Relaxed structures from a DFT study of SiOC(CH3)(CHC(CH3)(O)) adsorbed on Cu(111)

They can include metastable forms and reference structures, such as a clean host or a free molecule. Learned potentials proposed many of the starting structures, and made any amorphous part.

A slab (C5Cu64H7O2Si), relaxed in rev-vdW-DF2 with the first 32 atoms held:
79
Lattice="10.2041 0 0 -5.102 8.837 0 0 0 25" pbc="T T F"
Cu 1.276 0.736 6
Cu 3.826 0.736 6
Cu 6.378 0.736 6
Cu 8.929 0.736 6
Cu 0 2.946 6
Cu 2.551 2.946 6
Cu 5.102 2.946 6
Cu 7.653 2.946 6
Cu -1.276 5.155 6
Cu 1.275 5.155 6
Cu 3.826 5.155 6
Cu 6.378 5.155 6
Cu -2.551 7.364 6
Cu 0 7.364 6
Cu 2.551 7.364 6
Cu 5.102 7.364 6
Cu 0 0 8.083
Cu 2.551 0 8.083
Cu 5.102 0 8.083
Cu 7.653 0 8.083
Cu -1.276 2.209 8.083
Cu 1.275 2.209 8.083
Cu 3.826 2.209 8.083
Cu 6.378 2.209 8.083
Cu -2.551 4.418 8.083
Cu 0 4.418 8.083
Cu 2.551 4.418 8.083
Cu 5.102 4.418 8.083
Cu -3.827 6.628 8.083
Cu -1.276 6.628 8.083
Cu 1.276 6.628 8.083
Cu 3.826 6.628 8.083
Cu 2.513 1.478 10.13
Cu 5.078 1.492 10.146
Cu -1.314 3.713 10.133
Cu 1.216 3.715 10.09
Cu 3.809 3.686 10.148
Cu 6.357 3.706 10.135
Cu -0.035 5.925 10.146
Cu 1.25 8.109 10.147
Cu -0.032 1.483 10.151
Cu 7.624 1.488 10.15
Cu -2.587 5.941 10.175
Cu 2.538 5.88 10.178
Cu 5.054 5.888 10.187
Cu -3.852 8.103 10.196
Cu -1.329 8.136 10.207
Cu 3.797 8.105 10.154
Cu 2.324 2.973 12.089
Cu 6.374 0.724 12.213
Cu 8.893 0.729 12.225
Cu 1.203 0.752 12.225
Cu 3.786 0.888 12.246
Cu -0.093 2.966 12.203
Cu 5.259 2.95 12.216
Cu 7.677 2.958 12.216
Cu -1.306 5.178 12.198
Cu 1.211 5.188 12.218
Cu 6.358 5.184 12.208
Cu -0.022 7.404 12.198
Cu 2.523 7.352 12.228
Cu 5.04 7.355 12.226
Cu 3.786 5.091 12.373
Cu -2.587 7.403 12.36
Si 3.716 3.014 13.81
O -2.179 7.401 14.463
H 5.124 0.214 14.916
H 0.624 3.381 15.02
C -2.016 8.455 15.125
H 0.98 0.04 15.36
C 1.965 0.515 15.361
O 3.171 2.567 15.362
C 2.016 1.861 15.554
C -0.659 8.716 15.721
C 0.834 2.705 15.87
H -0.058 2.099 16.069
H -0.259 7.762 16.093
H 4.434 0.638 16.51
H 1.054 3.343 16.741

A slab (C5Cu64H7O2Si), relaxed in rev-vdW-DF2 with the first 32 atoms held:
79
Lattice="10.2041 0 0 -5.102 8.837 0 0 0 25" pbc="T T F"
Cu 1.276 0.736 6
Cu 3.826 0.736 6
Cu 6.378 0.736 6
Cu 8.929 0.736 6
Cu 0 2.946 6
Cu 2.551 2.946 6
Cu 5.102 2.946 6
Cu 7.653 2.946 6
Cu -1.276 5.155 6
Cu 1.275 5.155 6
Cu 3.826 5.155 6
Cu 6.378 5.155 6
Cu -2.551 7.364 6
Cu 0 7.364 6
Cu 2.551 7.364 6
Cu 5.102 7.364 6
Cu 0 0 8.083
Cu 2.551 0 8.083
Cu 5.102 0 8.083
Cu 7.653 0 8.083
Cu -1.276 2.209 8.083
Cu 1.275 2.209 8.083
Cu 3.826 2.209 8.083
Cu 6.378 2.209 8.083
Cu -2.551 4.418 8.083
Cu 0 4.418 8.083
Cu 2.551 4.418 8.083
Cu 5.102 4.418 8.083
Cu -3.827 6.628 8.083
Cu -1.276 6.628 8.083
Cu 1.276 6.628 8.083
Cu 3.826 6.628 8.083
Cu 2.507 1.488 10.149
Cu 1.239 3.704 10.125
Cu 3.8 3.709 10.134
Cu 6.349 3.703 10.147
Cu 5.074 5.91 10.148
Cu -0.022 1.483 10.16
Cu 5.061 1.491 10.158
Cu 7.623 1.49 10.154
Cu -1.302 3.696 10.151
Cu -2.585 5.911 10.151
Cu -0.033 5.911 10.155
Cu 2.521 5.913 10.156
Cu -3.863 8.127 10.171
Cu -1.315 8.124 10.161
Cu 1.241 8.12 10.158
Cu 3.797 8.118 10.159
Cu 8.872 0.75 12.226
Cu 3.778 0.764 12.231
Cu 6.33 0.762 12.223
Cu -0.037 2.982 12.211
Cu 2.53 3.043 12.16
Cu 5.071 2.977 12.205
Cu 7.615 2.969 12.214
Cu -1.319 5.179 12.217
Cu 1.238 5.195 12.224
Cu 3.799 5.195 12.221
Cu 6.341 5.17 12.227
Cu -2.585 7.363 12.23
Cu -0.042 7.387 12.226
Cu 2.501 7.389 12.226
Cu 5.046 7.36 12.226
Cu 1.209 0.669 12.299
Si 1.494 2.104 13.995
O 2.841 2.243 15.124
O 0.349 2.858 15.099
H -0.825 5.283 15.079
H 5.01 3.844 15.171
C 0.682 3.97 15.739
C 3.051 3.375 15.774
C 2.014 4.278 16.019
C -0.457 4.868 16.043
C 4.469 3.634 16.119
H 4.934 2.736 16.549
H -1.293 4.297 16.473
H 2.243 5.221 16.513
H -0.173 5.696 16.703
H 4.585 4.491 16.792

A slab (C5Cu64H7O2Si), relaxed in rev-vdW-DF2 with the first 32 atoms held:
79
Lattice="10.2041 0 0 -5.102 8.837 0 0 0 25" pbc="T T F"
Cu 1.276 0.736 6
Cu 3.826 0.736 6
Cu 6.378 0.736 6
Cu 8.929 0.736 6
Cu 0 2.946 6
Cu 2.551 2.946 6
Cu 5.102 2.946 6
Cu 7.653 2.946 6
Cu -1.276 5.155 6
Cu 1.275 5.155 6
Cu 3.826 5.155 6
Cu 6.378 5.155 6
Cu -2.551 7.364 6
Cu 0 7.364 6
Cu 2.551 7.364 6
Cu 5.102 7.364 6
Cu 0 0 8.083
Cu 2.551 0 8.083
Cu 5.102 0 8.083
Cu 7.653 0 8.083
Cu -1.276 2.209 8.083
Cu 1.275 2.209 8.083
Cu 3.826 2.209 8.083
Cu 6.378 2.209 8.083
Cu -2.551 4.418 8.083
Cu 0 4.418 8.083
Cu 2.551 4.418 8.083
Cu 5.102 4.418 8.083
Cu -3.827 6.628 8.083
Cu -1.276 6.628 8.083
Cu 1.276 6.628 8.083
Cu 3.826 6.628 8.083
Cu -0.029 1.493 10.122
Cu 1.237 3.703 10.147
Cu 3.793 3.703 10.148
Cu 2.515 5.908 10.142
Cu 5.064 5.906 10.148
Cu 3.789 8.117 10.137
Cu 2.517 1.491 10.157
Cu 5.074 1.495 10.159
Cu 7.621 1.505 10.156
Cu -1.321 3.696 10.16
Cu 6.353 3.695 10.173
Cu -2.586 5.906 10.158
Cu -0.036 5.911 10.158
Cu -3.862 8.118 10.153
Cu -1.309 8.12 10.159
Cu 1.243 8.124 10.159
Cu 8.929 0.72 12.17
Cu 1.242 0.75 12.235
Cu 3.784 0.759 12.229
Cu 6.335 0.76 12.225
Cu -0.02 2.957 12.191
Cu 2.514 2.97 12.212
Cu 5.032 2.974 12.229
Cu -1.318 5.19 12.223
Cu 1.236 5.178 12.214
Cu 3.773 5.181 12.227
Cu 6.317 5.202 12.228
Cu -2.591 7.391 12.229
Cu -0.041 7.391 12.226
Cu 2.508 7.377 12.208
Cu 5.063 7.373 12.213
Cu 7.544 3.023 12.308
Si 8.736 2.163 14
O 8.317 0.87 15.124
O -0.293 2.88 15.1
H 2.408 2.923 15.08
H 3.796 7.063 15.172
C 0.579 2.117 15.739
C 9.259 0.208 15.773
C 0.306 0.777 16.02
C 1.87 2.778 16.042
C 3.804 7.647 16.116
H 1.069 0.178 16.514
H 1.701 3.783 16.456
H 2.783 7.597 16.522
H 2.498 2.182 16.714
H 4.52 7.192 16.81

A slab (C5Cu64H7O2Si), relaxed in rev-vdW-DF2 with the first 32 atoms held:
79
Lattice="10.2041 0 0 -5.102 8.837 0 0 0 25" pbc="T T F"
Cu 1.276 0.736 6
Cu 3.826 0.736 6
Cu 6.378 0.736 6
Cu 8.929 0.736 6
Cu 0 2.946 6
Cu 2.551 2.946 6
Cu 5.102 2.946 6
Cu 7.653 2.946 6
Cu -1.276 5.155 6
Cu 1.275 5.155 6
Cu 3.826 5.155 6
Cu 6.378 5.155 6
Cu -2.551 7.364 6
Cu 0 7.364 6
Cu 2.551 7.364 6
Cu 5.102 7.364 6
Cu 0 0 8.083
Cu 2.551 0 8.083
Cu 5.102 0 8.083
Cu 7.653 0 8.083
Cu -1.276 2.209 8.083
Cu 1.275 2.209 8.083
Cu 3.826 2.209 8.083
Cu 6.378 2.209 8.083
Cu -2.551 4.418 8.083
Cu 0 4.418 8.083
Cu 2.551 4.418 8.083
Cu 5.102 4.418 8.083
Cu -3.827 6.628 8.083
Cu -1.276 6.628 8.083
Cu 1.276 6.628 8.083
Cu 3.826 6.628 8.083
Cu -0.033 1.494 10.142
Cu 2.515 1.49 10.147
Cu 1.238 3.703 10.143
Cu 2.521 5.908 10.121
Cu -3.857 8.125 10.147
Cu 3.792 8.125 10.139
Cu 5.068 1.488 10.159
Cu 7.617 1.491 10.158
Cu -1.309 3.705 10.158
Cu 3.792 3.702 10.156
Cu 6.344 3.702 10.159
Cu -2.581 5.915 10.159
Cu -0.034 5.925 10.159
Cu 5.068 5.912 10.156
Cu -1.298 8.115 10.175
Cu 1.23 8.114 10.157
Cu 1.226 0.767 12.227
Cu 3.767 0.784 12.229
Cu 6.336 0.767 12.224
Cu 8.894 0.765 12.21
Cu -0.041 2.966 12.212
Cu 2.511 2.962 12.211
Cu 5.061 2.973 12.229
Cu 7.611 2.971 12.226
Cu -1.323 5.178 12.224
Cu 1.265 5.158 12.182
Cu 3.795 5.175 12.241
Cu 6.334 5.178 12.229
Cu -2.62 7.394 12.229
Cu 2.552 7.374 12.172
Cu 5.073 7.394 12.209
Cu -0.113 7.431 12.314
Si 1.182 6.716 14.002
H 1.96 2.841 15.112
O 0.983 5.364 15.113
O 2.246 7.596 15.099
H 4.919 8.037 15.058
C 2.028 4.848 15.741
C 3.232 6.972 15.723
C 3.178 5.602 15.984
C 4.409 7.821 16.023
C 1.898 3.408 16.066
H 4.092 8.793 16.429
H 0.904 3.198 16.487
H 4.03 5.123 16.461
H 2.686 3.055 16.741
H 5.119 7.329 16.697

A slab (C5Cu64H7O2Si), relaxed in rev-vdW-DF2 with the first 32 atoms held:
79
Lattice="10.2041 0 0 -5.102 8.837 0 0 0 25" pbc="T T F"
Cu 1.276 0.736 6
Cu 3.826 0.736 6
Cu 6.378 0.736 6
Cu 8.929 0.736 6
Cu 0 2.946 6
Cu 2.551 2.946 6
Cu 5.102 2.946 6
Cu 7.653 2.946 6
Cu -1.276 5.155 6
Cu 1.275 5.155 6
Cu 3.826 5.155 6
Cu 6.378 5.155 6
Cu -2.551 7.364 6
Cu 0 7.364 6
Cu 2.551 7.364 6
Cu 5.102 7.364 6
Cu 0 0 8.083
Cu 2.551 0 8.083
Cu 5.102 0 8.083
Cu 7.653 0 8.083
Cu -1.276 2.209 8.083
Cu 1.275 2.209 8.083
Cu 3.826 2.209 8.083
Cu 6.378 2.209 8.083
Cu -2.551 4.418 8.083
Cu 0 4.418 8.083
Cu 2.551 4.418 8.083
Cu 5.102 4.418 8.083
Cu -3.827 6.628 8.083
Cu -1.276 6.628 8.083
Cu 1.276 6.628 8.083
Cu 3.826 6.628 8.083
Cu 5.07 1.498 10.137
Cu 7.622 1.498 10.148
Cu -1.311 3.701 10.148
Cu 6.345 3.706 10.142
Cu -2.589 5.915 10.147
Cu -1.307 8.116 10.122
Cu -0.023 1.488 10.173
Cu 2.507 1.486 10.155
Cu 1.242 3.696 10.159
Cu 3.79 3.699 10.159
Cu -0.033 5.912 10.157
Cu 2.517 5.911 10.159
Cu 5.067 5.913 10.158
Cu -3.861 8.134 10.16
Cu 1.242 8.123 10.153
Cu 3.796 8.124 10.158
Cu 3.842 0.745 12.168
Cu 6.351 0.767 12.212
Cu 8.857 0.766 12.228
Cu -0.059 2.993 12.229
Cu 2.509 2.971 12.225
Cu 5.07 2.977 12.208
Cu 7.604 2.979 12.227
Cu -1.315 5.176 12.213
Cu 1.234 5.181 12.229
Cu 3.783 5.178 12.226
Cu 6.337 5.179 12.215
Cu -2.57 7.378 12.192
Cu -0.029 7.387 12.235
Cu 2.508 7.386 12.229
Cu 5.05 7.385 12.223
Cu 1.154 0.794 12.309
Si 2.496 0.195 14.001
O 3.417 1.198 15.122
H -1.365 5.284 15.09
O -2.652 7.659 15.102
H 6.01 1.985 15.16
C -1.558 7.276 15.743
C 4.458 0.703 15.769
C -0.525 8.172 16.02
C 5.505 1.697 16.107
C -1.501 5.827 16.05
H 5.052 2.613 16.511
H -2.46 5.484 16.466
H 0.373 7.804 16.513
H -0.674 5.574 16.723
H 6.254 1.295 16.8

A slab (C5Cu64H7O2Si), relaxed in rev-vdW-DF2 with the first 32 atoms held:
79
Lattice="10.2041 0 0 -5.102 8.837 0 0 0 25" pbc="T T F"
Cu 1.276 0.736 6
Cu 3.826 0.736 6
Cu 6.378 0.736 6
Cu 8.929 0.736 6
Cu 0 2.946 6
Cu 2.551 2.946 6
Cu 5.102 2.946 6
Cu 7.653 2.946 6
Cu -1.276 5.155 6
Cu 1.275 5.155 6
Cu 3.826 5.155 6
Cu 6.378 5.155 6
Cu -2.551 7.364 6
Cu 0 7.364 6
Cu 2.551 7.364 6
Cu 5.102 7.364 6
Cu 0 0 8.083
Cu 2.551 0 8.083
Cu 5.102 0 8.083
Cu 7.653 0 8.083
Cu -1.276 2.209 8.083
Cu 1.275 2.209 8.083
Cu 3.826 2.209 8.083
Cu 6.378 2.209 8.083
Cu -2.551 4.418 8.083
Cu 0 4.418 8.083
Cu 2.551 4.418 8.083
Cu 5.102 4.418 8.083
Cu -3.827 6.628 8.083
Cu -1.276 6.628 8.083
Cu 1.276 6.628 8.083
Cu 3.826 6.628 8.083
Cu -0.03 1.497 10.147
Cu 5.058 1.457 10.134
Cu 3.808 3.708 10.131
Cu 6.357 3.716 10.13
Cu -0.046 5.91 10.148
Cu 2.508 5.916 10.127
Cu 1.235 8.11 10.143
Cu 2.538 1.498 10.196
Cu 7.618 1.498 10.153
Cu -1.306 3.704 10.159
Cu 1.257 3.702 10.157
Cu -2.603 5.905 10.177
Cu 5.076 5.901 10.166
Cu -3.862 8.12 10.153
Cu -1.321 8.133 10.181
Cu 3.796 8.115 10.155
Cu 5.128 2.861 12.097
Cu 6.366 0.724 12.197
Cu 1.223 0.771 12.192
Cu 8.901 0.765 12.221
Cu -0.02 2.974 12.221
Cu 2.544 3.025 12.246
Cu 7.639 2.964 12.232
Cu -1.323 5.178 12.227
Cu 1.196 5.195 12.225
Cu 3.682 5.271 12.19
Cu -2.605 7.383 12.218
Cu -0.051 7.38 12.222
Cu 2.488 7.415 12.218
Cu 5.058 7.401 12.231
Cu 6.34 5.18 12.338
Cu 3.777 0.735 12.372
Si 4.792 4.23 13.82
O 3.864 1.483 14.501
H 1.187 0.429 14.855
C 2.94 1.532 15.348
H -2.525 8.253 15.297
O 4.481 4.13 15.469
C 2.044 0.342 15.554
C 2.641 2.726 16.112
C 3.333 3.902 16.145
H 2.676 5.915 16.261
H 1.641 0.291 16.574
H 1.759 2.678 16.752
C 2.9 5.08 16.949
H 2.011 4.864 17.552
H 3.72 5.414 17.603
